Relaxed structures: In0.375Ga0.625As0.875Sb0.125/Al0.5625Ga0.4375As0.4375Sb0.5625 on InP(001)

Each layer is strained to the substrate's lattice, and an alloy is one quasirandom cell.

A superlattice of the two layers (Al14As32Ga25In9Sb16), relaxed in r2SCAN:
96
Lattice="8.3226 0 0 0 8.3226 0 0 0 35.4801" pbc="T T T"
In 0.041 4.152 0.736
In 0.019 0.015 0.785
Ga 4.135 4.164 0.861
In 4.156 8.317 0.947
As 6.175 4.157 2.238
As 2.163 4.154 2.33
As 6.291 0.01 2.411
As 2.045 0.011 2.468
Ga 6.237 2.129 3.693
Ga 2.099 6.207 3.738
Ga 6.24 6.199 3.652
Ga 2.103 2.121 3.783
As 8.292 6.138 5.015
As 4.214 2.085 5.146
As 8.289 2.194 5.081
As 4.21 6.236 5.075
Ga 4.254 4.195 6.489
Ga 8.224 4.2 6.5
Ga 4.258 8.284 6.496
In 8.241 8.297 6.514
As 6.234 4.25 7.949
Sb 2.08 4.231 7.955
Sb 2.194 8.247 8.085
As 6.136 8.227 8.065
In 6.197 2.116 9.495
Ga 6.201 6.198 9.485
In 2.119 2.129 9.714
Ga 2.114 6.187 9.66
As 8.279 6.226 10.893
As 4.201 6.116 11.015
As 8.258 2.082 11.094
As 4.226 2.202 11.218
In 4.186 8.27 12.545
Ga 4.199 4.211 12.613
In 8.284 4.21 12.584
In 8.292 8.261 12.559
As 2.171 4.192 14.035
As 6.148 4.194 14.131
As 2.088 8.3 14.094
As 6.229 8.296 14.156
Ga 2.111 2.092 15.399
Ga 2.105 6.237 15.45
Ga 6.208 2.072 15.465
Ga 6.212 6.256 15.521
As 0.023 2.081 16.765
As 0.021 6.246 16.804
As 4.132 2.064 16.858
As 4.132 6.26 16.893
Al 0.014 4.156 18.118
Ga 0.065 0.01 18.164
Al 4.147 4.155 18.207
Ga 4.068 0.007 18.283
As 2.017 0.003 19.684
Sb 6.278 0.001 19.733
Sb 6.282 4.165 19.745
Sb 2.041 4.163 19.763
Al 1.963 1.949 21.194
Al 1.976 6.378 21.208
Ga 6.352 2.078 21.309
Al 6.361 6.248 21.346
As 0.039 2.044 22.738
Sb 4.132 2.049 22.709
As 0.052 6.283 22.757
Sb 4.127 6.285 22.766
Al 0.102 4.154 24.077
Al 0.009 0.012 24.179
Al 4.028 4.138 24.28
Ga 4.17 0.039 24.352
As 2.037 0.026 25.625
As 6.297 0.025 25.634
As 2.004 4.131 25.651
Sb 6.283 4.147 25.656
Al 2.055 6.256 26.951
Ga 1.988 2.054 27.069
Ga 6.262 6.37 27.082
Ga 6.353 1.963 27.157
As 0.04 2.015 28.589
Sb 4.141 2.04 28.598
Sb 0.035 6.285 28.607
Sb 4.124 6.29 28.588
Al 0.005 4.037 29.979
Ga 0.098 0.087 30.149
Al 4.173 4.166 30.133
Ga 4.041 0.005 30.245
Sb 2.03 4.15 31.636
As 2.036 0.022 31.695
Sb 6.263 0.017 31.674
Sb 6.309 4.143 31.653
Al 1.977 6.333 33.139
Al 1.996 2.002 33.165
Ga 6.318 2.086 33.261
Al 6.367 6.235 33.252
As 0.029 2.06 34.626
As 0.045 6.268 34.646
Sb 4.138 2.134 34.714
Sb 4.14 6.186 34.682
